Relaxed structures from a DFT study of the gas-phase reaction Si(CH3)2(N(CH3)2)2 + SiH(OSiH3)3 → Si(CH3)2(N(CH3)2)(Si(OSiH3)3) + HN(CH3)2; second reactant: a molecular model of a hydride, surface modeled: silica

They can include metastable forms and fragments. Learned potentials proposed many of the starting structures.

A free molecule (4 C, 21 H, 1 N, 3 O and 5 Si atoms, singlet), relaxed in ωB97X-D3(BJ):
34
pbc="F F F"
C 1.897 -1.677 -1.906
H 1.862 -0.917 -2.699
H 1.333 -2.558 -2.265
H 2.953 -1.989 -1.774
N 1.308 -1.168 -0.685
C 1.282 -2.145 0.39
H 0.721 -3.047 0.088
H 0.781 -1.727 1.278
H 2.298 -2.464 0.698
Si 1.324 0.51 -0.231
C 1.455 1.582 -1.756
H 0.675 1.345 -2.494
H 2.439 1.483 -2.242
H 1.33 2.637 -1.463
C 2.69 0.944 0.974
H 2.61 1.999 1.283
H 2.632 0.327 1.884
H 3.682 0.795 0.519
Si -0.784 0.759 0.706
O -1.833 -0.188 -0.138
Si -1.803 -1.151 -1.469
H -1.006 -0.54 -2.563
H -3.208 -1.283 -1.933
H -1.285 -2.504 -1.153
O -1.338 2.297 0.621
Si -2.823 2.949 0.355
H -2.732 4.408 0.604
H -3.244 2.715 -1.051
H -3.829 2.349 1.27
O -0.871 0.255 2.264
Si -1.902 -0.765 3.038
H -3.307 -0.306 2.898
H -1.526 -0.786 4.473
H -1.781 -2.138 2.481
